Relaxed surfaces of GdBi17Te17SSe18 (P1)

Miller indices refer to the conventional cell with roughly a = 10.1 Å, b = 17.7 Å, c = 10.1 Å, alpha = 78.6°, beta = 79.4°, gamma = 74.4°. A slab's termination, or an adsorbate's site, needn't be the most stable one. Unless it was free, the lattice is the bulk crystal's, which may come from another functional.

A (121) slab (34 Bi, 2 Gd, 2 S, 36 Se and 34 Te atoms, net moment 14 μB), relaxed in r2SCAN+rVV10 with the first 39 atoms held:
108
Lattice="12.9215 0 0 -1.36 19.8708 0 0 0 29.9547" pbc="T T F"
Se 3.125 1.736 12.586
Se 11.84 1.716 12.601
Se 7.51 1.811 12.604
Se 11.559 10.549 13.563
Se 2.816 10.63 13.587
Se 7.168 10.649 13.621
S 0.652 7.181 13.66
Bi 3.304 4.032 14.027
Bi 11.875 4.012 14.016
Bi 5.361 0.579 14.107
Bi 9.556 0.658 14.15
Gd 7.576 4.268 14.217
Te 9.237 7.144 14.233
Bi 1 0.518 14.302
Te 4.944 7.206 14.271
Te 2.519 16.852 14.304
Te 11.117 16.904 14.348
Te 6.827 16.98 14.478
Se 0.28 13.437 14.933
Se 4.622 13.431 14.945
Se 8.834 13.48 14.95
Se 5.459 2.847 15.607
Se 9.686 2.918 15.628
Se 1.099 2.864 15.65
Te 6.123 19.192 16.088
Te 1.858 19.248 16.226
Te 10.39 19.275 16.268
Bi 4.669 15.738 16.352
Bi 0.366 15.768 16.385
Bi 9.008 15.772 16.402
Te 9.467 8.78 16.528
Bi 11.006 12.235 16.5
Bi 2.428 12.293 16.542
Te 0.831 8.832 16.644
Te 5.124 8.853 16.558
Bi 6.716 12.269 16.637
Se 7.256 5.386 17.111
Se 2.896 5.431 17.179
Se 11.568 5.397 17.179
Te 1.532 1.364 7.872
Te 10.318 1.653 8.05
Se 2.29 17.888 8.12
Se 10.913 17.854 8.121
Se 6.623 18.028 8.144
Te 5.833 1.709 8.171
Te 11.166 3.963 9.247
Te 1.22 3.713 9.271
Te 4.769 3.992 9.328
Bi 4.445 16.632 9.619
Bi 8.646 16.629 9.637
Bi 0.088 16.597 9.655
Bi 12.34 0.098 9.811
Bi 3.676 0.173 9.784
Bi 8.022 0.248 9.97
Te 2.867 13.028 10.025
Te 7.153 12.972 10.03
Te 11.43 13.054 10.043
Se 0.677 9.538 10.452
Se 4.963 9.506 10.533
Se 9.24 9.498 10.52
Se 4.568 18.676 11.333
Se 0.237 18.624 11.364
Se 8.837 18.653 11.368
Te 6.612 15.231 11.564
Te 2.345 15.302 11.573
Te 10.873 15.311 11.602
Te 5.388 5.112 11.92
Te 9.808 5.193 12.027
Bi 11.527 8.338 12.036
Bi 0.68 11.818 11.965
Bi 4.989 11.8 11.977
Bi 9.307 11.772 11.972
Te 1.084 5.284 12.095
Bi 2.817 8.354 12.172
Bi 7.082 8.369 12.204
Se 11.168 14.485 18.028
Se 2.477 14.567 18.031
Se 6.824 14.601 18.049
Te 0.289 10.93 18.393
Bi 7.309 7.768 18.542
Te 8.905 10.898 18.466
Bi 11.624 7.687 18.619
Bi 3.037 7.77 18.579
Te 4.574 11.085 18.574
Bi 5.209 4.293 18.723
Te 3.441 1.097 18.765
Te 11.951 1.144 18.779
Bi 0.838 4.353 18.826
Te 7.658 1.243 18.853
Bi 9.456 4.296 18.864
Se -0.211 17.782 19.054
Se 8.313 17.624 19.218
Se 4.204 17.558 19.303
Se 5.234 6.536 20.202
S 7.231 3.166 20.334
Se 0.836 6.612 20.289
Se 9.418 6.588 20.253
Bi 6.319 16.572 20.668
Bi 4.176 19.83 20.743
Gd 1.208 0.231 20.833
Bi 8.479 19.864 20.757
Te 2.864 2.928 20.884
Te 11.557 3.052 20.873
Bi 1.361 16.58 20.919
Bi 11.18 16.6 20.959
Se 6.333 18.655 22.387
Se 1.862 18.771 22.363
Se 10.74 18.826 22.394

A (121) slab (34 Bi, 2 Gd, 2 S, 36 Se and 34 Te atoms, net moment 12 μB), relaxed in r2SCAN+rVV10 with the first 48 atoms held:
108
Lattice="12.9215 0 0 -1.36 19.8708 0 0 0 30.3289" pbc="T T F"
Bi 0.366 15.768 12.135
Te 9.467 8.78 12.278
Te 5.124 8.853 12.308
Te 0.831 8.832 12.394
Se 2.896 5.431 12.929
Se 7.256 5.386 12.861
Se 11.568 5.397 12.929
Se 11.18 14.501 13.734
Se 2.476 14.577 13.744
Se 6.802 14.599 13.765
Te 0.28 10.976 14.15
Te 3.408 0.954 14.304
Te 12.043 0.986 14.329
Bi 7.307 7.74 14.328
Bi 5.108 4.169 14.433
Bi 3.01 7.736 14.371
Bi 11.616 7.704 14.352
Te 8.899 11.122 14.37
Te 4.543 11.182 14.404
Te 7.687 1.172 14.484
Bi 9.402 4.217 14.535
Bi 0.765 4.257 14.517
Se 4.14 17.488 14.965
Se 8.346 17.508 14.95
Se -0.19 17.583 14.968
Se 5.219 6.45 15.927
S 7.233 3.083 16.025
Se 0.827 6.55 15.985
Se 9.397 6.532 15.951
Bi 4.174 19.785 16.38
Bi 8.524 19.804 16.391
Bi 1.856 16.43 16.514
Bi 10.582 16.351 16.471
Gd 1.235 0.169 16.581
Te 2.897 3.045 16.597
Te 11.525 3.107 16.635
Te 4.776 12.806 16.712
Te 9.1 12.753 16.669
Bi 6.221 16.29 16.666
Te 0.486 12.882 16.842
Se 6.86 9.338 17.297
Se 11.202 9.332 17.31
Se 2.493 9.381 17.315
Se 6.319 18.637 18.015
Se 10.68 18.62 17.971
Se 1.986 18.691 17.992
Te -0.217 15.093 18.452
Te 8.439 15.149 18.59
Te 5.574 4.982 7.763
Te 9.589 4.954 7.803
Se 3.283 1.676 8.257
Se 11.835 1.7 8.275
Se 7.534 1.709 8.381
Te 6.095 7.024 9.491
Te 9.024 7.028 9.514
Bi 5.424 0.407 9.795
Bi 9.604 0.511 9.809
Bi 3.419 3.783 9.866
Bi 11.737 3.823 9.877
Bi 1.052 0.393 10.001
Te 2.496 16.853 10.042
Gd 7.552 4.128 10.053
Te 11.123 16.862 10.117
Te 6.805 17.012 10.2
Se 4.616 13.441 10.646
Se 8.833 13.449 10.646
Se 0.292 13.445 10.658
Se 1.141 2.714 11.371
Se 5.385 2.663 11.398
Se 9.78 2.733 11.422
Te 6.208 19.2 11.828
Te 1.923 19.075 11.859
Te 10.52 19.1 11.892
Bi 4.58 15.742 12.063
Bi 8.976 15.719 12.107
Bi 11.024 12.284 12.235
Bi 2.409 12.321 12.279
Bi 6.687 12.326 12.362
Te 4.032 14.963 18.426
Bi 11.33 11.606 18.737
Bi 2.68 11.622 18.785
Bi 7.038 11.615 18.751
Te 3.032 4.966 18.874
Te 11.599 5.027 18.916
Bi 4.797 8.242 18.874
Te 7.327 4.993 18.99
Bi 9.18 8.188 19.045
Bi 0.463 8.177 19.112
Se 0.907 1.487 19.37
Se 5.183 1.558 19.447
Se 9.311 1.682 19.36
Se 0.472 10.547 20.448
Se 4.82 10.46 20.404
Se 9.068 10.529 20.412
Bi 11.803 0.447 20.935
Bi 7.315 0.62 20.851
Bi 9.546 3.954 20.899
Te 6.848 6.981 20.867
Bi 2.775 0.254 21.009
Bi 5.129 3.845 20.99
Bi 1.043 4.098 20.97
Te 2.481 6.964 21.114
Te 11.156 7.161 21.095
Te 0.167 17.341 21.215
Se 11.709 2.621 22.444
Se 2.986 2.757 22.519
Se 7.288 2.666 22.561
S -0.633 19.23 22.592

A (100) slab (34 Bi, 2 Gd, 2 S, 36 Se and 34 Te atoms, net moment 14 μB), relaxed in r2SCAN+rVV10 with the first 39 atoms held:
108
Lattice="10.1909 0 0 3.1678 17.3921 0 0 0 32.4651" pbc="T T F"
Se 0.524 1.237 11.957
Se 1.558 7.101 11.952
Se 12.767 16.1 14.029
Se 11.996 10.222 14.127
Se 10.961 4.37 14.15
Bi 9.056 10.547 14.416
Bi 9.873 16.36 14.353
S 3.489 1.559 14.491
Bi 8.008 4.73 14.468
Te 6.718 16.456 14.545
Te 5.912 10.607 14.605
Te 5.613 13.416 14.604
Te 4.877 4.673 14.695
Te 4.799 7.496 14.676
Bi 12.642 13.466 14.7
Bi 0.646 1.732 14.839
Bi 1.641 7.612 14.859
Se 9.746 13.757 15.121
Se 7.925 2.109 15.193
Se 8.923 7.939 15.175
Se 9.15 11.112 17.334
Se 9.972 16.935 17.272
Se 8.123 5.281 17.377
Bi 6.235 11.28 17.631
Bi 7.064 17.13 17.584
Bi 5.221 5.479 17.678
Te 3.069 11.184 17.797
Te 2.926 14.323 17.793
Te 3.926 16.958 17.761
Te 2.055 5.339 17.853
Te 2.104 8.529 17.879
Bi 8.052 2.642 18.046
Te 1.075 2.689 17.96
Bi 9.977 14.34 18.046
Bi 9.137 8.507 18.077
Se 6.219 8.666 18.322
Se 7.047 14.517 18.257
Se 5.195 2.856 18.364
Se 3.97 0.357 20.447
Se 7.297 8.772 7.74
Se 8.185 14.612 7.678
Se 6.215 2.93 7.774
Te 11.424 8.689 8.222
Bi 4.571 8.988 8.235
Te 12.387 14.533 8.2
Bi 5.428 14.802 8.195
Te 10.384 2.844 8.261
Bi 3.516 3.224 8.305
Te 11.392 11.92 8.333
Te 9.371 0.236 8.427
Te 10.485 6.068 8.385
Bi 8.39 12.147 8.617
Bi 6.283 0.437 8.702
Bi 7.454 6.297 8.682
Se 5.31 12.167 8.729
Se 3.334 0.566 8.833
Se 4.414 6.342 8.779
Se 4.54 9.488 10.937
Se 5.404 15.339 10.898
Se 3.476 3.685 11.015
Bi 11.722 9.771 11.048
Bi 10.676 3.98 11.063
Gd 12.727 15.871 11.096
Te 7.586 3.854 11.434
Te 8.631 9.678 11.399
Te 9.556 15.434 11.353
Te 8.511 12.851 11.516
Te 6.635 1.227 11.583
Te 7.646 7.057 11.563
Bi 5.137 12.683 11.594
Bi 3.335 0.99 11.709
Bi 4.329 6.823 11.654
Se 2.407 13.023 11.855
Se 6.343 11.877 20.548
Se 5.336 6.03 20.579
Gd 1.141 0.867 20.715
Bi 2.492 6.333 20.809
Bi 3.506 12.192 20.807
Te 8.118 0.453 20.882
Te 10.393 12.096 20.938
Te 9.422 6.261 20.961
Te 10.315 15.148 21.031
Te 8.55 3.516 21.083
Te 9.495 9.355 21.085
Bi 7.15 15.155 21.228
Bi 6.406 9.257 21.332
Bi 5.423 3.402 21.376
Se 4.174 15.364 21.351
Se 2.359 3.613 21.497
Se 3.327 9.481 21.476
Se 1.276 1.005 23.566
Se 2.626 6.691 23.671
Se 3.661 12.525 23.671
Bi 8.397 1.174 23.76
Bi 9.67 6.922 23.848
Bi 10.693 12.771 23.822
S 5.443 4.015 23.983
Bi 4.125 15.735 24.036
Bi 2.288 4.06 24.215
Bi 3.243 9.893 24.175
Te 7.48 15.799 24.179
Te 6.611 9.871 24.279
Te 5.476 1.594 24.44
Te 6.739 7.089 24.419
Te 7.814 13.068 24.579
Se 11.612 16.052 24.65
Se 9.801 4.401 24.715
Se 10.728 10.259 24.712

A (100) slab (34 Bi, 2 Gd, 2 S, 36 Se and 34 Te atoms, net moment 14 μB), relaxed in r2SCAN+rVV10 with the first 39 atoms held:
108
Lattice="10.1909 0 0 3.1678 17.3921 0 0 0 32.4651" pbc="T T F"
Se 0.524 1.237 11.957
Se 1.558 7.101 11.952
Se 12.767 16.1 14.029
Se 11.996 10.222 14.127
Se 10.961 4.37 14.15
Bi 9.056 10.547 14.416
Bi 9.873 16.36 14.353
S 3.489 1.559 14.491
Bi 8.008 4.73 14.468
Te 6.718 16.456 14.545
Te 5.912 10.607 14.605
Te 5.613 13.416 14.604
Te 4.877 4.673 14.695
Te 4.799 7.496 14.676
Bi 12.642 13.466 14.7
Bi 0.646 1.732 14.839
Bi 1.641 7.612 14.859
Se 9.746 13.757 15.121
Se 7.925 2.109 15.193
Se 8.923 7.939 15.175
Se 9.15 11.112 17.334
Se 9.972 16.935 17.272
Se 8.123 5.281 17.377
Bi 6.235 11.28 17.631
Bi 7.064 17.13 17.584
Bi 5.221 5.479 17.678
Te 3.069 11.184 17.797
Te 2.926 14.323 17.793
Te 3.926 16.958 17.761
Te 2.055 5.339 17.853
Te 2.104 8.529 17.879
Bi 8.052 2.642 18.046
Te 1.075 2.689 17.96
Bi 9.977 14.34 18.046
Bi 9.137 8.507 18.077
Se 6.219 8.666 18.322
Se 7.047 14.517 18.257
Se 5.195 2.856 18.364
Se 3.97 0.357 20.447
Se 7.296 8.781 7.732
Se 8.198 14.616 7.678
Se 6.211 2.943 7.757
Te 11.416 8.733 8.219
Bi 4.571 8.997 8.231
Te 12.398 14.555 8.204
Bi 5.439 14.815 8.193
Te 10.372 2.89 8.255
Bi 3.508 3.233 8.298
Te 11.394 11.891 8.349
Te 9.364 0.215 8.408
Te 10.479 6.048 8.375
Bi 8.38 12.143 8.601
Bi 6.283 0.447 8.674
Bi 7.45 6.299 8.663
Se 5.309 12.177 8.723
Se 3.322 0.573 8.828
Se 4.402 6.351 8.775
Se 4.547 9.489 10.935
Se 5.409 15.341 10.896
Se 3.481 3.687 11.007
Bi 10.674 3.987 11.063
Bi 11.73 9.778 11.051
Gd 12.729 15.88 11.097
Te 7.586 3.872 11.438
Te 8.636 9.692 11.404
Te 9.567 15.437 11.358
Te 7.639 7.027 11.55
Te 8.5 12.816 11.508
Te 6.631 1.19 11.56
Bi 5.133 12.684 11.592
Bi 3.337 0.993 11.702
Bi 4.33 6.82 11.65
Se 2.402 13.03 11.86
Se 6.359 11.877 20.55
Se 5.338 6.033 20.576
Gd 1.166 0.868 20.713
Bi 2.534 6.351 20.812
Bi 3.558 12.207 20.817
Te 8.149 0.417 20.894
Te 9.452 6.229 20.975
Te 10.447 12.064 20.955
Te 10.297 15.178 21.044
Te 8.505 3.566 21.102
Te 9.469 9.403 21.09
Bi 7.11 15.163 21.261
Bi 5.368 3.399 21.407
Bi 6.367 9.26 21.379
Se 4.181 15.369 21.368
Se 2.352 3.625 21.509
Se 3.345 9.492 21.497
Se 1.255 1.024 23.564
Se 2.652 6.704 23.668
Se 3.685 12.543 23.67
Bi 8.374 1.183 23.785
Bi 9.661 6.937 23.873
Bi 10.682 12.793 23.854
S 5.446 4.029 23.994
Bi 4.132 15.763 24.063
Bi 2.303 4.088 24.231
Bi 3.265 9.925 24.204
Te 7.476 15.824 24.19
Te 5.426 1.578 24.348
Te 6.725 7.089 24.349
Te 6.637 9.883 24.302
Te 7.788 13.067 24.5
Se 9.811 4.424 24.739
Se 10.751 10.285 24.739
Se 11.61 16.075 24.68

A (001) slab (34 Bi, 2 Gd, 2 S, 36 Se and 34 Te atoms, net moment 14 μB), relaxed in r2SCAN+rVV10 with the first 36 atoms held:
108
Lattice="10.0374 0 0 -4.6577 17.0536 0 0 0 32.9105" pbc="T T F"
Se 7.886 1.052 14.249
Te 1.012 3.877 14.376
S -2.264 15.469 14.426
Bi 7.917 3.746 14.481
Se 6.456 6.805 14.512
Se 4.949 12.536 14.513
Te -0.456 9.665 14.622
Bi 4.994 0.908 14.701
Bi 6.463 9.493 14.829
Te 1.871 0.806 14.921
Bi 3.515 6.624 14.924
Bi 4.958 15.222 14.901
Bi 2.015 12.319 14.958
Se 5.021 3.583 15.05
Te 0.41 6.522 15.165
Te -1.085 12.358 15.196
Se 3.56 9.305 15.272
Se 2.05 15.008 15.299
Se 5.185 0.619 17.611
Te 8.439 3.248 17.698
Se 3.729 6.312 17.834
Te 6.972 8.893 17.92
Se 2.215 12.036 17.862
Bi 2.246 0.421 18.037
Bi 5.317 3.3 17.965
Te 5.454 14.627 17.991
Bi 3.826 8.997 18.176
Bi 2.223 14.743 18.164
Te 9.13 0.58 18.277
Se 2.346 3.126 18.264
Bi 0.793 6.104 18.263
Bi -0.712 11.82 18.267
Te 7.683 6.201 18.433
Te 6.175 11.934 18.444
Se 0.883 8.812 18.487
Se -0.649 14.526 18.547
Te 6.468 4.732 7.509
Se 3.341 2.134 7.753
Te 5.049 10.304 7.808
Se 1.859 7.803 7.953
Se 0.314 13.515 8.035
Bi 0.655 1.876 8.264
Bi 3.488 4.727 8.344
Te 3.473 16.216 8.272
Te 7.381 2.239 8.441
Se 0.501 4.59 8.45
Bi -0.839 7.596 8.51
Bi 2.113 10.382 8.533
Te 5.864 7.667 8.557
Bi -2.399 13.259 8.611
Te 4.332 13.394 8.56
Bi 0.452 16.08 8.637
Se -0.967 10.3 8.676
Se -2.56 15.976 8.766
Se 0.592 1.656 11.013
Gd 7.744 1.02 11.294
Te 3.805 4.321 11.275
Bi 0.472 4.412 11.33
Se -0.82 7.396 11.266
Se -2.395 13.128 11.356
Te 2.387 10.019 11.483
Bi -0.893 10.159 11.54
Te 4.59 1.541 11.607
Bi 6.153 7.083 11.616
Bi 4.585 12.811 11.561
Te 0.814 15.711 11.581
Bi -2.471 15.932 11.622
Se 7.739 3.973 11.686
Te 3.092 7.203 11.786
Te 1.534 12.9 11.837
Se 6.309 9.808 11.92
Se 4.714 15.553 11.997
Se 2.39 0.153 20.935
Te 5.611 2.815 21.095
Se 0.975 5.901 21.213
Se -0.538 11.639 21.235
Bi 2.5 2.841 21.267
Te 4.178 8.493 21.292
Te 2.717 14.234 21.314
Gd 4.933 16.68 21.278
Te 6.378 0.055 21.396
Bi 8.182 5.544 21.53
Bi 1.103 8.606 21.481
Bi 6.661 11.284 21.53
Se -0.525 2.578 21.605
Te 4.903 5.699 21.564
Te 3.439 11.436 21.602
Bi -0.479 14.361 21.567
Se -1.966 8.332 21.8
Se -3.482 14.081 21.841
Se 5.065 16.734 24.101
Bi -0.484 2.392 24.303
Te 2.79 2.374 24.311
S -0.379 14.006 24.263
Bi 2.039 16.67 24.323
Se 8.319 5.444 24.351
Se 6.811 11.173 24.354
Bi 5.218 5.28 24.497
Bi -2.015 8.154 24.536
Te 1.282 8.177 24.519
Bi 3.714 11.011 24.536
Bi -3.493 13.887 24.602
Se 6.839 2.169 24.959
Te -0.871 16.304 25.024
Se 5.325 7.862 25.092
Te 0.814 10.872 25.127
Se 3.885 13.593 25.145
Te 2.345 4.997 25.224

A (001) slab (34 Bi, 2 Gd, 2 S, 36 Se and 34 Te atoms, net moment 14 μB), relaxed in r2SCAN+rVV10 with the first 36 atoms held:
108
Lattice="10.0374 0 0 -4.6577 17.0536 0 0 0 32.9105" pbc="T T F"
Se 7.886 1.052 14.249
Te 1.012 3.877 14.376
S -2.264 15.469 14.426
Bi 7.917 3.746 14.481
Se 6.456 6.805 14.512
Se 4.949 12.536 14.513
Te -0.456 9.665 14.622
Bi 4.994 0.908 14.701
Bi 6.463 9.493 14.829
Te 1.871 0.806 14.921
Bi 3.515 6.624 14.924
Bi 4.958 15.222 14.901
Bi 2.015 12.319 14.958
Se 5.021 3.583 15.05
Te 0.41 6.522 15.165
Te -1.085 12.358 15.196
Se 3.56 9.305 15.272
Se 2.05 15.008 15.299
Se 5.185 0.619 17.611
Te 8.439 3.248 17.698
Se 3.729 6.312 17.834
Te 6.972 8.893 17.92
Se 2.215 12.036 17.862
Bi 2.246 0.421 18.037
Bi 5.317 3.3 17.965
Te 5.454 14.627 17.991
Bi 3.826 8.997 18.176
Bi 2.223 14.743 18.164
Te 9.13 0.58 18.277
Se 2.346 3.126 18.264
Bi 0.793 6.104 18.263
Bi -0.712 11.82 18.267
Te 7.683 6.201 18.433
Te 6.175 11.934 18.444
Se 0.883 8.812 18.487
Se -0.649 14.526 18.547
Se 3.274 2.121 7.717
Te 6.513 4.742 7.719
Se 1.816 7.802 7.91
Te 5.078 10.349 7.921
Se 0.279 13.514 7.976
Bi 0.552 1.926 8.246
Bi 3.554 4.701 8.261
Te 3.513 16.158 8.327
Te 7.273 2.12 8.375
Bi 2.147 10.376 8.445
Se 0.442 4.623 8.458
Bi -0.902 7.636 8.47
Te 5.809 7.682 8.529
Bi 0.486 16.087 8.526
Bi -2.439 13.297 8.578
Te 4.286 13.421 8.578
Se -1.012 10.334 8.674
Se -2.566 16.011 8.759
Se 0.568 1.678 10.997
Te 3.744 4.321 11.206
Se -0.849 7.42 11.229
Gd 7.743 1.035 11.257
Bi 0.416 4.439 11.305
Se -2.412 13.151 11.331
Te 2.344 10.007 11.4
Bi 6.185 7.098 11.54
Bi -0.934 10.189 11.513
Bi 4.616 12.811 11.543
Te 0.786 15.712 11.48
Te 4.572 1.593 11.643
Bi -2.514 15.958 11.599
Se 7.699 3.982 11.69
Te 3.09 7.244 11.813
Se 6.282 9.814 11.928
Te 1.533 12.949 11.855
Se 4.693 15.551 12.009
Se 2.407 0.144 20.935
Te 5.631 2.771 21.077
Se 0.995 5.889 21.219
Se -0.511 11.634 21.233
Bi 2.48 2.829 21.292
Te 4.184 8.432 21.275
Te 2.741 14.188 21.297
Gd 4.965 16.654 21.272
Te 6.402 0.06 21.49
Bi 8.221 5.509 21.545
Bi 1.086 8.588 21.524
Bi 6.712 11.247 21.539
Se -0.493 2.559 21.632
Bi -0.497 14.349 21.607
Te 4.941 5.7 21.651
Te 3.481 11.443 21.66
Se -1.941 8.308 21.826
Se -3.461 14.053 21.854
Se 5.087 16.699 24.095
Bi -0.422 2.345 24.337
Te 2.855 2.37 24.323
S -0.338 13.991 24.278
Se 8.339 5.414 24.359
Se 6.846 11.153 24.354
Bi 2.038 16.669 24.419
Bi 5.205 5.281 24.595
Bi -1.96 8.113 24.568
Te 1.341 8.177 24.551
Bi 3.703 11.008 24.599
Bi -3.457 13.856 24.617
Se 6.899 2.165 25.025
Te -0.882 16.309 24.977
Te 0.814 10.876 25.112
Te 2.326 4.99 25.208
Se 5.375 7.862 25.16
Se 3.915 13.593 25.172

A (011) slab (34 Bi, 2 Gd, 2 S, 36 Se and 34 Te atoms, net moment 14 μB), relaxed in r2SCAN+rVV10 with the first 60 atoms held:
108
Lattice="10.0374 0 0 -2.7827 18.549 0 0 0 34.7966" pbc="T T F"
Se 7.72 3.443 12.304
Se 3.56 9.871 12.481
Se -0.649 16.034 12.455
Se 0.533 1.067 13.028
Se 6.456 7.353 13.175
Se 2.215 13.564 13.208
Gd 7.738 0.808 13.609
Te 4.545 1.376 13.571
Bi 3.515 7.42 13.62
Bi -0.712 13.598 13.665
Te 6.175 13.789 13.754
Te 0.41 7.462 13.878
Te 1.012 4.806 14.626
Bi 7.917 4.751 14.785
Te 6.972 10.94 14.937
Te 2.742 17.264 14.932
Bi -0.54 17.506 15.018
Bi 3.826 11.165 15.098
Se 5.021 4.918 15.354
Se 0.883 11.175 15.46
Se 6.608 17.49 15.482
Se 7.886 2.351 16.03
Se 3.729 8.713 16.246
Se -0.557 15.077 16.262
Bi 4.994 2.471 16.489
Te 1.871 2.502 16.729
Bi 0.793 8.767 16.72
Bi 6.581 14.983 16.668
Te 7.683 8.939 16.811
Te 3.441 15.255 16.795
S 2.393 0.218 17.59
Te 8.439 6.051 17.77
Bi 5.317 6.238 17.967
Te 4.223 12.399 17.985
Bi 1.04 12.606 18.028
Bi 9.616 0.262 18.123
Se 2.346 6.251 18.313
Se -1.87 12.617 18.528
Se 6.708 0.295 18.574
Se 5.185 3.783 19.103
Se 6.824 16.335 19.232
Se 0.983 10.213 19.309
Bi 2.246 3.844 19.568
Te 9.13 4.107 19.686
Bi 8.118 10.145 19.729
Bi 3.89 16.39 19.725
Te 4.944 10.384 19.83
Te 0.79 16.55 19.904
Te 5.649 7.493 20.837
Bi 2.409 7.63 20.91
Te 1.419 13.967 20.86
Te 0.074 1.413 21.052
Bi 6.88 1.603 21.137
Bi -1.7 13.933 21.127
Se -0.443 7.583 21.425
Se 4.009 1.625 21.576
Se 5.435 14.011 21.602
Se 2.408 5.207 22.149
Se -1.706 11.492 22.297
Se 4.09 17.704 22.329
Te 7.094 4.066 8.119
Te 6.171 1.557 8.311
Bi 3.289 2.341 9.196
Se 0.348 2.237 9.255
Bi -0.899 8.472 9.289
Se 6.448 8.438 9.364
Se 2.26 14.817 9.462
Bi 4.975 14.837 9.507
Se 0.453 18.358 9.969
Se -0.777 6.013 10.096
Se 5.04 12.302 10.164
Bi -2.263 18.432 10.54
Te 4.435 18.506 10.469
Bi 6.359 5.89 10.588
Te 3.247 6.331 10.575
Te -0.959 12.444 10.712
Bi 2.265 12.368 10.761
Bi 0.418 3.64 11.801
Te 3.764 3.675 11.796
Te -0.414 9.923 11.833
Bi 6.405 9.815 12.116
Bi 2.163 16.213 12.122
Te 5.437 16.04 12.172
Te 6.382 5.393 22.616
Bi 5.47 11.469 22.709
Gd -0.391 4.874 22.813
Bi 1.235 17.781 22.813
Te 2.284 11.487 22.861
Te -1.958 17.641 22.946
Te 2.941 8.833 23.803
Bi -0.371 8.713 23.903
Te 7.433 2.743 24.062
Te -1.382 15.052 24.11
Bi 5.496 15.376 24.127
Bi 3.994 3.163 24.242
Se 6.938 9.167 24.482
Se 1.234 3.131 24.58
Se 2.655 15.335 24.634
Se -0.363 6.381 25.181
Bi 6.506 6.667 25.299
Se 4.06 0.648 25.386
Bi 2.767 12.875 25.432
Se 5.492 12.864 25.366
Bi 1.179 0.589 25.54
Te 3.632 6.688 26.011
Te 8.22 1.419 26.452
S 4.447 4.446 26.538
Te 5.849 17.278 26.685
